Relaxed structures: amorphous As47Ge9Te44

A learned potential made each cell by melting and quenching, and DFT then relaxed it at 0 K.

A cell of the glass, with its volume free (As46Ge9Te43), relaxed in r2SCAN+rVV10:
98
Lattice="14.4884 0 0 0 14.4884 0 0 0 14.4884" pbc="T T T"
Ge 1.521 4.429 0.062
As 11.493 13.558 0.114
As 3.203 10.167 0.215
Te 12.279 5.225 0.292
Ge 7.806 5.227 0.746
As 8.56 9.004 0.949
As 6.366 1.77 0.967
Te 5.054 5.457 1.032
Te 2.882 0.894 1.305
Te 13.495 1.546 1.392
Te 6.564 12.527 1.484
As 10.441 7.601 1.749
Te 9.782 14.329 1.931
Te 2.538 7.968 1.983
As 14.464 8.473 2.148
Te 5.036 10.282 2.105
Te 1.162 12.08 2.05
Te 11.927 10.8 2.497
As 5.538 3.434 2.595
Te 1.649 4.566 2.703
As 7.204 7.924 2.748
As 8.884 6.007 2.858
As 3.282 2.579 3.235
As 12.264 3.122 3.155
As 14.321 10.453 3.616
As 11.621 14.125 3.785
As 10.86 8.796 3.882
As 3.034 12.614 3.874
Te 13.653 6.778 4.025
Te 8.351 9.651 4.36
As 10.688 1.748 4.637
Te 1.415 0.057 4.727
Te 6.116 0.577 4.728
Te 5.009 6.333 5.015
Te 14.036 3.247 5.106
As 7.087 4.738 5.161
Te 10.537 12.316 5.391
Te 2.603 10.63 5.575
Te 10.559 5.733 6.148
Te 5.349 10.479 6.082
Ge 5.926 2.76 6.161
Te 0.813 7.303 6.239
As 12.109 2.284 6.62
As 3.504 3.151 6.606
As 4.731 13.871 6.572
As 2.738 0.812 6.923
Te 9.104 14.134 6.887
Ge 5.464 7.993 6.978
As 12.1 9.335 7.087
As 12.899 14.458 7.079
As 8.225 5.286 7.306
As 7.727 7.632 7.937
Te 14.134 10.851 7.892
Ge 13.436 7.561 8.12
Te 7.219 2.129 8.346
Te 12.007 5.41 8.534
As 0.023 2.683 8.572
As 0.295 0.216 8.737
Te 3.506 7.787 8.708
As 11.045 14.154 8.716
As 5.886 14.397 8.789
As 10.651 10.333 8.899
As 4.111 3.47 8.998
Te 6.679 10.678 9.492
Te 10.6 2.163 9.611
Te 2.698 11.918 9.69
Te 3.868 1.063 10.026
Te 1.776 4.055 10.041
As 12.584 11.465 9.971
As 6.803 7.047 10.194
As 0.299 7.987 10.159
As 10.097 8.371 10.293
Ge 4.267 9.834 10.287
As 12.988 2.59 10.606
Te 8.675 5.232 10.74
As 13.38 0.148 10.831
As 7.868 9.09 11.239
Ge 13.306 9.552 11.322
As 14.206 5.982 11.489
As 9.465 13.828 11.494
Te 7.055 3.368 11.969
Ge 1.916 12.413 12.154
As 11.854 6.095 12.262
Te 0.926 0.335 12.476
As 11.359 8.525 12.467
Te 7.085 14.321 12.464
Te 4.595 8.816 12.692
Te 10.971 1.006 12.884
Te 10.084 11.809 13.102
Te 0.26 10.612 13.24
Ge 6.805 11.792 13.371
As 3.816 4.165 13.512
Te 1.187 6.85 13.547
Te 8.2 7.188 13.576
Te 4.02 12.701 13.704
As 4.444 1.789 13.911
As 13.836 3.262 13.908
As 8.238 2.988 14.309

A cell of the glass, with its volume free (As48Ge9Te45), relaxed in r2SCAN+rVV10:
102
Lattice="14.7415 0 0 0 14.7415 0 0 0 14.7415" pbc="T T T"
Te 11.702 12.746 0.294
As 6.101 2.632 0.398
Te 12.371 1.521 0.743
Te 2.169 2.53 0.882
Te 3.258 14.091 1.036
As 4.23 4.179 1.083
As 9.666 9.49 1.079
As 8.043 11.359 1.311
As 13.51 3.775 1.409
Te 5.984 7.663 1.367
Te 3.897 11.399 1.391
Te 13.992 9.516 1.728
As 11.318 6.653 1.896
As 9.236 0.257 1.958
As 13.764 6.925 2.172
As 9.946 12.661 2.295
As 11.433 4.297 2.699
Te 7.006 0.113 3.259
Te 1.986 5.668 3.398
Te 7.586 4.153 3.468
Te 7.578 7.039 3.51
Te 3.412 8.199 3.453
As 14.738 3.567 3.604
As 4.524 4.318 3.551
Te 7.187 10.604 3.703
Te 13.235 12.739 3.806
As 10.989 9.835 3.896
As 14.568 1.121 4.089
Te 3.848 1.858 4.113
As 13.43 10.164 4.187
As 10.918 7.37 4.277
As 13.358 6.904 4.649
Te 12.092 1.176 4.727
As 12.776 4.519 4.808
Ge 7.256 12.875 5.167
Te 1.834 11.42 5.554
As 2.901 7.849 5.971
As 9.757 12.814 5.981
As 7.003 3.812 6.05
As 1.081 6.111 6.247
As 10.103 10.329 6.163
Te 8.726 1.831 6.316
As 12.466 13.119 6.286
Ge 3.188 2.303 6.588
Te 0.743 1.089 6.651
Te 5.497 10.371 6.82
Ge 0.26 13.036 7.005
As 10.484 4.939 7.053
As 8.138 5.809 7.051
Te 4.84 6.548 7.087
As 12.332 10.694 7.147
Ge 2.935 4.699 7.396
As 2.42 9.79 7.519
Te 5.396 13.662 7.616
Te 11.68 7.136 7.71
As 5.114 1.591 7.923
Te 0.228 8.114 8.026
As 9.364 13.124 8.421
Te 7.416 9.431 8.51
As 10.906 0.339 8.718
As 9.102 2.028 8.903
As 10.849 3.798 9.177
Te 6.99 4.973 9.287
Te 11.262 11.509 9.369
Te 1.184 12.399 9.422
As 3.893 1.504 10.035
Te 3.015 4.056 9.989
Te 2.189 7.363 10.071
Te 0.031 1.705 10.187
Te 4.752 12.918 10.264
Ge 9.292 5.214 10.47
As 9.937 7.596 10.512
Te 5.724 8.938 10.788
As 13.888 12.34 11.124
As 6.875 14.218 11.122
Te 10.82 0.242 11.342
As 6.035 1.871 11.252
As 0.218 8.244 11.543
Ge 13.399 0.029 11.627
Ge 8.109 8.642 11.913
As 1.876 10.003 12.084
Te 8.708 11.207 12.125
Te 13.172 4.93 12.444
Ge 0.06 2.837 12.539
Te 12.393 9.477 12.619
Te 3.823 6.888 12.662
As 11.021 7.245 12.706
Te 9.324 3.957 12.788
Te 2.797 14.102 13.038
As 2.367 3.463 13.155
As 5.015 1.138 13.381
Te 0.633 11.981 13.392
Te 6.694 4.546 13.475
As 14.626 6.803 13.566
As 6.476 13.9 13.591
Te 5.138 10.592 13.708
As 14.29 0.769 13.847
Ge 10.558 10.734 13.906
Te 8.686 0.467 14.138
As 3.057 9.057 14.066
As 2.017 5.681 14.18
Te 8.477 7.579 14.413

A cell of the glass, with its volume free (As46Ge9Te43), relaxed in r2SCAN+rVV10:
98
Lattice="14.5163 0 0 0 14.5163 0 0 0 14.5163" pbc="T T T"
As 1.133 2.858 0.082
Te 1.867 7.859 0.199
As 12.378 8.361 0.453
As 14.107 6.582 0.659
As 7.441 1.704 0.912
As 4.627 3.585 1.217
As 8.853 10.701 1.217
As 10.805 4.301 1.388
Te 3.791 12.317 1.395
Te 8.222 4.11 1.67
Ge 7.584 12.786 1.683
Te 1.334 0.826 1.786
As 9.041 0.232 2.1
Ge 3.125 6.767 2.22
As 5.57 6.795 2.168
As 5.478 9.252 2.161
Ge 12.939 9.705 2.452
Te 0.339 11.425 2.598
Te 5.486 1.575 2.664
Te 2.626 4.267 2.708
Te 9.173 7.399 2.735
Te 10.915 11.495 2.922
As 7.75 9.575 3.122
As 13.726 3.775 3.157
As 14.091 1.377 3.677
Te 11.216 3.617 3.894
Te 6.346 12.538 4.019
Te 12.954 8.001 4.41
As 4.379 9.689 4.391
Te 2.514 7.85 4.511
Ge 10.378 8.14 4.911
Te 2.378 13.424 5.026
As 0.558 4.564 5.126
As 1.424 2.152 5.174
As 0.851 11.299 5.246
As 10.387 10.6 5.327
Te 7.787 4.701 5.385
As 5.14 4.954 5.445
Ge 8.369 11.996 5.748
Te 6.326 8.485 5.833
Te 6.903 0.914 6.309
Te 9.511 14.26 6.296
Te 13.269 12.475 6.423
As 13.137 4.782 6.614
Ge 4.394 12.323 6.706
Te 4.293 2.824 6.763
As 12.822 2.4 7.187
Te 4.92 6.734 7.387
Te 10.355 7.188 7.361
As 0.706 1.895 7.475
As 8.343 5.501 7.799
Ge 0.273 14.035 7.821
As 9.514 3.294 7.865
Te 14.408 8.102 7.866
Te 2.683 10.557 7.92
Te 7.256 11.031 7.93
As 7.575 1.943 8.624
As 4.098 14.116 8.581
As 13.887 5.72 8.797
As 5.72 3.635 8.886
Ge 2.062 12.814 8.995
Te 1.854 5.072 9.382
Te 11.173 10.164 9.364
As 7.779 13.159 9.42
As 12.961 2.685 9.626
Te 13.102 0.03 9.848
Te 10.4 2.68 10.288
As 0.596 8.858 10.253
Te 8.806 9.06 10.374
Te 5.384 12.884 10.532
Te 4.701 2.257 10.868
Te 4.421 8.062 10.923
Te 7.326 5.507 11.131
As 11.214 12.139 11.059
As 0.847 12.503 11.135
As 1.955 6.983 11.223
As 12.936 8.169 11.413
As 8.756 12.131 11.5
Te 9.993 5.444 11.941
As 3.858 4.281 12.321
As 2.201 14.189 12.337
Te 0.358 1.578 12.44
Te 2.573 10.894 12.365
Te 8.543 0.092 12.57
Te 13.533 5.848 12.727
Te 9.727 8.164 12.823
As 6.128 4.628 13.339
As 13.471 9.764 13.263
Te 6.673 10.494 13.316
As 11.295 10.984 13.268
As 4.74 8.569 13.502
As 3.45 2.393 13.927
As 1.759 12.568 14.225
As 6.417 6.907 14.349
Te 11.751 2.367 14.386
As 5.833 12.858 14.374
Te 12.427 13.132 14.396
Ge 10.321 0.154 14.495

A cell of the glass, with its volume free (As48Ge9Te45), relaxed in r2SCAN+rVV10:
102
Lattice="14.7647 0 0 0 14.7647 0 0 0 14.7647" pbc="T T T"
As 11.823 5.115 0.079
As 14.318 8.33 0.394
As 3.898 11.445 0.433
Te 7.798 0.596 0.625
Te 11.074 10.292 0.585
As 1.109 4.612 0.841
Te 8.269 6.883 1.013
As 2.556 0.562 1.152
Te 6.221 10.371 1.448
As 4.451 13.686 1.431
Te 13.775 1.559 1.781
Te 12.735 6.835 1.832
Te 5.227 3.848 2.115
Te 2.753 7.591 2.145
Ge 1.211 13.508 2.096
Ge 2.91 5.014 2.495
As 13.599 13.803 2.637
As 10.977 11.224 3.045
Te 9.749 3.559 3.445
Te 9.496 6.34 3.413
As 7.374 11.837 3.413
As 8.94 9.867 3.544
Te 10.456 0.257 3.636
As 4.476 9.821 3.709
Te 3.246 12.956 3.701
Te 0.142 10.593 3.751
As 12.37 3.573 3.955
Te 5.835 7.518 4.047
Te 12.473 9.365 4.158
As 4.871 3.149 4.672
Te 1.251 2.576 4.917
As 2.859 4.66 4.927
Te 14.748 6.591 4.893
As 13.968 14.581 4.997
Te 6.613 0.391 5.147
As 12.075 1.441 5.309
As 5.836 11.23 5.275
Te 8.962 13.745 5.609
Te 12.42 5.377 5.915
Ge 6.71 9.03 6.002
As 12.522 12.736 5.983
Te 9.288 9.351 6.118
Te 6.564 4.49 6.158
Te 3.051 9.622 6.226
Ge 14.544 11.346 6.251
As 2.63 1.468 6.908
Ge 7.395 2.14 6.941
Ge 1.116 7.978 6.905
Te 1.9 12.622 7.147
As 0.658 0.118 7.658
Te 9.849 2.007 7.746
As 13.951 9.365 7.657
As 3.46 5.267 7.972
Te 5.391 8.425 8.19
As 14.424 3.589 8.358
Ge 2.13 3.261 8.549
Te 12.467 13.487 8.518
Te 5.194 14.189 8.515
As 6.071 1.809 9.002
As 1.994 6.954 8.962
Te 7.578 7.078 9.312
Te 7.308 11.209 9.267
Te 14.361 5.969 9.435
Te 8.754 3.866 9.472
Te 11.108 9.206 9.684
Te 0.215 10.561 9.789
As 4.768 4.743 10.06
Ge 11.161 11.771 10.113
Te 0.873 0.212 10.289
Ge 8.584 9.225 10.329
Te 13.587 2.099 10.432
As 8.926 12.747 10.582
As 3.226 2.856 10.72
As 4.111 14.384 10.913
As 7.579 1.517 11.007
Te 11.469 4.831 11.235
Te 3.39 11.833 11.22
As 3.508 6.227 11.669
Te 0.664 8.647 11.738
Te 10.027 0.745 11.861
As 1.73 4.462 11.934
Te 12.604 12.323 12.225
As 6.278 14.345 12.165
As 9.189 5.507 12.373
As 6.518 3.15 12.54
Te 5.831 9.033 12.811
As 8.458 9.409 12.776
As 8.538 11.906 12.894
As 13.319 5.648 12.977
As 13.117 8.174 12.992
As 5.218 11.613 13.076
As 1.713 14.692 13.672
Te 14.232 1.347 13.806
As 5.683 1.228 13.917
Te 4.691 5.397 13.924
As 2.721 3.57 14.045
As 8.346 3.828 14.011
As 10.67 12.544 14.016
As 10.296 6.912 14.09
As 9.758 1.849 14.198
Te 1.03 12.254 14.499
As 1.521 6.894 14.685

A cell of the glass, with its volume free (As46Ge9Te43), relaxed in r2SCAN+rVV10:
98
Lattice="14.475 0 0 0 14.475 0 0 0 14.475" pbc="T T T"
As 4.6 2.678 0.084
Te 0.736 11.609 0.18
As 4.599 5.149 0.284
Te 4.528 13.607 0.923
Te 12.232 8.949 1.008
Te 8.238 5.419 1.189
Te 4.49 9.461 1.159
Te 8.654 12.443 1.235
Te 1.54 7.666 1.262
Ge 2.973 11.599 1.487
Te 10.191 1.572 1.718
As 7.412 7.816 1.892
As 14.322 5.972 2.404
Te 1.394 3.778 2.502
As 13.795 14.452 2.617
As 14.257 11.971 2.664
As 11.26 7.435 2.931
As 10.484 11.937 3.011
Ge 11.395 14.254 3.216
Te 6.305 2.64 3.382
Ge 3.944 8.438 3.552
Te 9.123 8.808 3.647
As 1.519 8.98 3.56
Ge 9.744 3.152 3.724
As 7.821 4.704 3.695
As 4.574 6.037 3.784
As 2.063 11.844 3.773
Te 7.008 13.337 3.778
Te 2.765 14.465 3.998
Te 12.199 3.713 4.298
As 2.608 4.754 4.63
As 0.195 7.129 4.628
As 12.651 8.588 4.68
Ge 0.286 0.111 4.869
Te 5.826 9.713 4.92
As 9.116 12.507 5.069
As 4.055 2.8 5.294
As 10.814 14.35 5.65
Te 8.826 1.586 5.702
As 6.949 7.577 6.008
Te 13.863 12.36 6
As 4.736 6.524 6.207
Te 4.78 13.395 6.396
Te 14.446 2.055 6.544
Te 11.366 7.598 6.786
Te 10.047 10.103 6.829
Te 5.671 4.195 6.938
Te 11.873 4.329 7.02
Ge 2.508 2.027 7.186
As 9.357 3.629 7.449
Te 1.133 5.815 7.425
As 1.444 11.713 7.539
As 3.572 8.863 7.924
Te 6.298 11.705 8.138
As 7.195 8.519 8.321
As 3.379 0.102 8.462
Te 6.588 1.247 8.549
Te 14.376 9.809 8.486
Te 9.613 13.326 8.836
Te 2.645 4.027 8.899
As 1.083 13.724 9.006
Te 8.701 6.468 9.144
As 1.659 8.011 9.235
As 10.473 2.316 9.278
As 4.057 10.978 9.297
As 10.702 10.992 9.305
As 5.138 7.628 9.385
As 8.279 1.691 10.395
Te 13.794 3.808 10.43
As 11.192 4.321 10.622
Te 8.699 10.32 10.929
As 12.051 0.169 11.039
Ge 9.763 7.964 11.019
As 5.117 9.538 11.035
As 5.531 4.033 11.136
Te 4.691 13.492 11.181
As 8.504 13.826 11.225
Te 12.374 8.083 11.251
Te 13.232 12.357 11.296
Te 1.699 13.082 11.442
As 3.146 6.402 11.811
As 7.697 3.438 12.133
Te 2.733 9.013 12.061
As 4.062 2.325 12.203
Ge 13.122 2.028 12.258
As 1.88 3.453 12.376
As 5.48 6.034 12.604
As 10.331 14.46 12.814
As 11.081 3.333 12.946
As 9.229 6.833 13.129
Te 5.577 12.027 13.339
Ge 11.631 7.198 13.645
As 2.272 5.37 13.922
Te 11.014 12.194 13.932
Te 0.635 1.787 13.977
Te 8.269 9.009 14.163
Te 7.092 1.997 14.263
Te 12.737 4.921 14.259

A cell of the glass, with its volume free (As48Ge9Te45), relaxed in r2SCAN+rVV10:
102
Lattice="14.6027 0 0 0 14.6027 0 0 0 14.6027" pbc="T T T"
Te 10.207 12.473 0.027
As 6.292 11.733 0.256
Te 7.496 1.886 0.512
Te 12.962 2.364 0.525
Ge 4.913 2.255 0.675
Te 4.175 8.877 1.003
Ge 10.822 7.581 1.083
Te 3.541 0.06 1.349
As 10.8 5.072 1.366
As 12.863 9.064 1.398
As 0.366 7.732 1.648
As 11.017 1.26 1.907
Te 2.874 5.327 1.867
Te 8.339 4.766 2.145
As 1.612 11.466 2.114
Te 6.424 13.304 2.345
Te 8.98 8.854 2.447
Te 9.048 12.403 2.644
As 12.448 13.969 2.62
As 4.779 3.713 2.703
As 3.831 10.639 2.922
As 0.059 0.442 2.969
Te 14.026 4.056 3.267
As 0.637 9.471 3.384
As 11.584 4.861 3.738
Ge 8.192 6.767 3.801
As 3.251 2.166 3.908
As 11.234 2.407 4.092
Te 1.237 13.05 4.208
Te 5.66 6.95 4.36
As 2.818 8.85 4.368
Te 12.138 11.321 4.466
As 11.342 13.779 4.877
As 5.094 0.845 5.022
Te 8.931 1.272 4.995
Ge 14.01 1.746 4.995
Te 6.687 9.572 5.17
Te 1.158 5.817 5.449
Te 6.699 2.875 5.625
Te 13.461 8.158 5.602
As 9.66 6.918 5.787
As 3.99 12.021 5.832
As 2.869 3.717 5.904
Te 7.771 12.419 5.876
As 2.308 10.232 6.374
As 13.005 14.58 6.498
As 1.247 2.055 6.636
As 8.556 5.015 6.902
Te 11.511 10.279 6.955
As 8.275 8.461 7.169
As 5.896 11.191 7.184
Te 12.299 4.285 7.31
As 4.431 1.027 7.423
Te 2.806 13.561 7.588
Ge 12.902 6.787 7.721
As 6.747 6.523 7.761
Ge 2.085 6.722 7.792
Te 11.295 1.29 8.001
Te 3.745 8.723 8.032
Te 10.139 12.521 8.044
Ge 14.48 3.137 8.377
As 6.461 14.551 8.491
Te 3.444 4.889 9.063
As 9.652 5.071 9.141
Te 13.894 11.102 9.068
Te 10.736 7.476 9.159
As 13.485 1.165 9.509
Te 7.465 2.256 9.467
Te 0.155 7.252 9.48
As 3.855 11.377 9.948
As 12.089 12.827 9.947
As 7.731 6.481 10.077
Te 2.298 1.558 10.294
As 1.255 4.016 10.272
Te 5.177 13.705 10.694
Te 7.239 9.858 10.914
Te 1.499 11.355 11.12
As 8.31 12.257 11.082
As 9.122 1.329 11.422
As 11.787 4.36 11.397
Te 6.368 4.756 11.518
As 4.452 7.8 11.477
As 13.369 2.483 11.585
Te 10.735 11.248 11.601
As 4.832 10.243 11.959
As 12.219 7.956 12.11
As 1.775 0.536 12.719
Te 2.094 7.112 12.693
As 7.163 0.638 12.846
Te 9.719 3.457 12.844
Te 14.118 13.832 12.932
As 12.115 0.956 13.039
As 3.948 3.174 13.173
Te 13.17 5.727 13.223
As 5.894 6.756 13.245
Te 9.884 7.961 13.282
Ge 7.931 12.949 13.433
Te 13.327 9.879 13.572
Te 4.065 12.769 13.932
Ge 3.875 5.499 14.035
Te 1.515 2.778 14.099
As 1.724 9.037 14.559
